Relaxed structures: Pnma LaRhO3(100) on F-43m AlP(110)

1 cell of LaRhO3(100) on 2 of AlP(110), with [001] along [001]; the film is strained by −0.9% and −2.0% in the plane and +1.9% along its normal. The learned potential PET-MAD placed the film on the substrate, for up to three pairs of terminations. DFT then relaxed up to 6 Å on each side of the interface, with the rest of the substrate held and the rest of the film rigid, and the same atoms of each slab alone.

The strained slab of Pnma LaRhO3(100) alone (16 La, 48 O and 16 Rh atoms), relaxed in r2SCAN+rVV10:
80
Lattice="0 5.4636 0 -7.7267 0 0 0 0 35.84" pbc="T T F"
O -6.792 1.14 6.711
O -2.65 1.139 6.71
La -4.721 2.143 7.273
O -0.858 4.384 7.502
Rh -6.724 4.963 7.787
Rh -2.719 4.962 7.786
La -0.858 2.032 7.947
O -4.721 5.437 7.976
O -6.275 3.109 8.882
O -3.167 3.109 8.882
O -6.99 0.309 9.569
O -2.45 0.309 9.567
O -0.857 2.557 10.348
La -4.72 4.623 10.261
Rh -6.647 2.019 10.599
Rh -2.793 2.018 10.599
O -4.72 1.467 10.825
La -0.857 4.806 11.043
O -6.295 3.678 11.816
O -3.148 3.675 11.815
O -7.016 0.961 12.38
O -2.411 0.956 12.37
La -4.728 2.116 13.168
O -0.858 4.194 13.372
Rh -6.654 4.749 13.547
Rh -2.792 4.748 13.545
O -4.723 5.305 13.727
La -0.857 1.917 13.922
O -6.283 3.074 14.721
O -3.166 3.07 14.718
O -7.033 0.344 15.288
O -2.427 0.34 15.291
La -4.717 4.646 16.086
O -0.859 2.57 16.282
Rh -6.654 2.016 16.461
Rh -2.79 2.014 16.462
O -4.721 1.46 16.641
La -0.861 4.845 16.838
O -6.279 3.695 17.637
O -3.159 3.691 17.632
O -7.016 0.961 18.21
O -2.411 0.956 18.201
La -4.728 2.116 18.998
O -0.858 4.194 19.202
Rh -6.654 4.749 19.377
Rh -2.792 4.748 19.375
O -4.723 5.305 19.557
La -0.857 1.917 19.752
O -3.166 3.07 20.548
O -6.283 3.074 20.552
O -7.033 0.344 21.119
O -2.427 0.34 21.121
La -4.717 4.646 21.916
O -0.859 2.57 22.112
Rh -6.654 2.016 22.291
Rh -2.79 2.014 22.292
O -4.721 1.46 22.471
La -0.861 4.845 22.668
O -6.279 3.695 23.467
O -3.159 3.691 23.462
O -7.011 0.95 24.033
O -2.43 0.946 24.029
La -4.723 2.07 24.798
O -0.858 4.191 25.018
Rh -6.65 4.747 25.248
Rh -2.793 4.745 25.248
O -4.721 5.291 25.53
La -0.86 1.867 25.595
O -6.337 3.02 26.262
O -3.108 3.019 26.26
O -2.43 0.349 26.984
O -7.017 0.353 26.982
O -0.861 2.539 27.944
La -4.722 4.698 27.921
Rh -6.567 2.17 28.055
Rh -2.878 2.167 28.057
O -4.724 1.62 28.364
La -0.861 4.754 28.525
O -6.511 3.81 29.136
O -2.936 3.806 29.138

The interface (20 Al, 16 La, 48 O, 20 P and 16 Rh atoms), relaxed in r2SCAN+rVV10:
120
Lattice="0 5.4636 0 -7.7267 0 0 0 0 56" pbc="T T F"
P -3.868 1.223 7.261
P -0.005 1.223 7.261
Al -5.799 2.326 7.869
Al -1.936 2.326 7.869
Al -3.864 0.003 9.283
Al -0.001 0.003 9.283
P -5.797 4.099 9.378
P -1.934 4.099 9.378
P -3.863 1.342 11.277
P 0 1.342 11.277
Al -5.794 2.717 11.315
Al -1.93 2.717 11.315
Al -3.863 0 13.223
Al 0 0 13.223
P -5.795 4.098 13.223
P -1.932 4.098 13.223
P -3.863 1.366 15.155
P 0 1.366 15.155
Al -5.795 2.732 15.155
Al -1.932 2.732 15.155
Al -3.863 0 17.087
Al 0 0 17.087
P -5.795 4.098 17.087
P -1.932 4.098 17.087
P -3.863 1.366 19.018
P 0 1.366 19.018
Al -5.795 2.732 19.018
Al -1.932 2.732 19.018
P -1.94 4.106 20.93
Al -7.713 5.431 20.904
Al -3.873 0.008 20.967
P -5.785 4.077 20.991
P -0.012 1.346 22.792
Al -1.928 2.711 22.832
P -3.875 1.384 22.91
Al -5.821 2.688 22.936
P -1.839 4.271 24.632
Al -7.425 5.417 24.65
Al -3.905 5.448 24.804
P -5.639 3.878 24.984
O -6.642 1.03 25.788
O -2.115 3.438 26.05
O -3.975 0.395 26.544
Rh -5.923 5.172 27.126
Rh -2.025 5.273 27.145
La -0.1 2.439 27.274
O -0.102 4.726 27.569
La -3.871 2.558 27.678
O -1.754 1.378 28.431
O -6.167 1.289 28.489
O -5.43 3.973 28.884
O -2.359 3.929 29.106
La -0.125 5.174 29.894
O -3.948 1.758 29.991
Rh -5.845 2.334 30.214
Rh -2.05 2.323 30.267
O -0.079 2.877 30.307
La -3.948 4.938 30.605
O -1.654 0.609 31.433
O -6.24 0.664 31.395
O -5.503 3.375 31.974
O -2.382 3.37 31.984
La -0.094 2.214 32.772
O -3.95 0.137 32.976
Rh -5.884 5.047 33.149
Rh -2.02 5.045 33.151
O -0.088 4.49 33.331
La -3.95 2.414 33.526
O -6.258 1.261 34.322
O -1.649 1.257 34.325
O -5.519 3.991 34.895
O -2.399 3.987 34.892
La -0.083 5.148 35.69
O -3.952 1.761 35.886
Rh -5.882 2.317 36.066
Rh -2.019 2.315 36.065
O -0.087 2.871 36.245
La -3.953 4.949 36.442
O -6.251 0.639 37.236
O -1.645 0.636 37.24
O -5.503 3.375 37.804
O -2.382 3.37 37.814
La -0.094 2.214 38.602
O -3.95 0.137 38.806
Rh -5.884 5.047 38.979
Rh -2.02 5.045 38.981
O -0.088 4.49 39.161
La -3.95 2.414 39.356
O -6.258 1.261 40.152
O -1.649 1.257 40.155
O -5.519 3.991 40.725
O -2.399 3.987 40.722
La -0.083 5.148 41.52
O -3.952 1.761 41.716
Rh -5.882 2.317 41.896
Rh -2.019 2.315 41.895
O -0.087 2.871 42.075
La -3.953 4.949 42.272
O -6.251 0.639 43.066
O -1.645 0.636 43.07
O -5.514 3.376 43.624
O -2.349 3.371 43.646
La -0.057 2.208 44.447
O -3.966 0.117 44.612
Rh -5.921 5.042 44.809
Rh -2.009 5.032 44.855
La -3.908 2.392 45.136
O -0.094 4.463 45.169
O -1.737 1.308 45.881
O -6.383 1.13 46.118
O -5.294 3.934 46.319
O -2.349 4.014 46.622
O -4.089 1.967 47.611
Rh -6.08 2.651 47.582
La -0.157 5.15 47.601
Rh -2.05 2.201 47.654
La -4.005 5.117 48.03
O -0.185 2.588 48.069
O -1.949 0.561 48.764
O -6.011 4.277 48.791

The strained slab of Pnma LaRhO3(100) alone (16 La, 48 O and 16 Rh atoms), relaxed in r2SCAN+rVV10:
80
Lattice="0 5.4636 0 -7.7267 0 0 0 0 35.84" pbc="T T F"
O -5.781 1.527 6.656
O -2.135 3.273 6.685
O -3.874 5.287 7.347
La -0.071 2.359 7.411
Rh -2.021 4.918 7.795
La -3.923 2.404 7.865
O -7.691 4.646 7.876
Rh -5.691 5.368 7.867
O -1.7 1.268 8.843
O -6.464 1.21 9.125
O -5.404 3.882 9.355
O -2.305 4.034 9.554
O -3.941 1.741 10.295
La -0.123 5.115 10.32
Rh -5.844 2.308 10.642
Rh -2.023 2.3 10.599
O -0.069 2.845 10.831
La -3.983 4.939 11.004
O -6.239 0.637 11.821
O -1.68 0.649 11.813
O -5.502 3.375 12.375
O -2.381 3.37 12.384
La -0.092 2.215 13.172
O -3.949 0.137 13.376
Rh -5.883 5.047 13.549
Rh -2.018 5.045 13.551
O -0.087 4.49 13.731
La -3.948 2.414 13.926
O -6.257 1.261 14.722
O -1.647 1.257 14.726
O -5.518 3.991 15.295
O -2.397 3.987 15.293
La -0.082 5.148 16.09
O -3.95 1.761 16.286
Rh -5.881 2.317 16.466
Rh -2.018 2.315 16.465
O -0.085 2.871 16.645
La -3.952 4.95 16.842
O -6.25 0.64 17.637
O -1.644 0.636 17.641
O -5.502 3.375 18.205
O -2.381 3.37 18.214
La -0.092 2.215 19.002
O -3.949 0.137 19.206
Rh -5.883 5.047 19.38
Rh -2.018 5.045 19.381
O -0.087 4.49 19.561
La -3.948 2.414 19.756
O -6.257 1.261 20.552
O -1.647 1.257 20.556
O -5.518 3.991 21.125
O -2.397 3.987 21.123
La -0.082 5.148 21.92
O -3.95 1.761 22.116
Rh -5.881 2.317 22.296
Rh -2.018 2.315 22.295
O -0.085 2.871 22.476
La -3.952 4.95 22.672
O -6.25 0.64 23.466
O -1.644 0.636 23.471
O -5.512 3.376 24.025
O -2.347 3.371 24.046
La -0.056 2.208 24.847
O -3.965 0.117 25.013
Rh -5.92 5.042 25.209
Rh -2.008 5.032 25.255
La -3.907 2.392 25.536
O -0.093 4.463 25.57
O -1.736 1.308 26.282
O -6.381 1.13 26.518
O -5.292 3.934 26.72
O -2.348 4.014 27.022
O -4.088 1.967 28.011
Rh -6.078 2.651 27.983
La -0.156 5.15 28.001
Rh -2.048 2.201 28.054
La -4.004 5.118 28.43
O -0.183 2.588 28.469
O -1.947 0.561 29.164
O -6.01 4.278 29.192
